Relaxed structures: P63/mmc TaS2(0001) on Pn-3m Cu2O(111)

3 cells of TaS2(0001) on 1 of Cu2O(111), with [01-10] along [10-1]; the film is strained by +4.2% and +4.2% in the plane and −0.2% along its normal. The learned potential PET-MAD placed the film on the substrate, for up to three pairs of terminations. DFT then relaxed up to 6 Å on each side of the interface, with the rest of the substrate held and the rest of the film rigid, and the same atoms of each slab alone.

The strained slab of P63/mmc TaS2(0001) alone (12 S and 6 Ta atoms), relaxed in r2SCAN+rVV10:
18
Lattice="5.996 0 0 -2.998 5.1927 0 0 0 22.4" pbc="T T F"
S 1.298 0.025 6.676
S 4.295 1.756 6.677
S 1.298 3.486 6.677
Ta 3.291 0.016 8.194
Ta 0.293 1.748 8.194
Ta 3.292 3.478 8.194
S 1.297 0.025 9.704
S 4.295 1.756 9.704
S 1.297 3.487 9.704
S 5.287 0.035 12.704
S 2.289 1.766 12.704
S -0.709 3.497 12.704
Ta 3.289 0.036 14.205
Ta 0.291 1.766 14.205
Ta 3.288 3.497 14.205
S 5.287 0.033 15.723
S 2.289 1.763 15.723
S -0.709 3.494 15.723
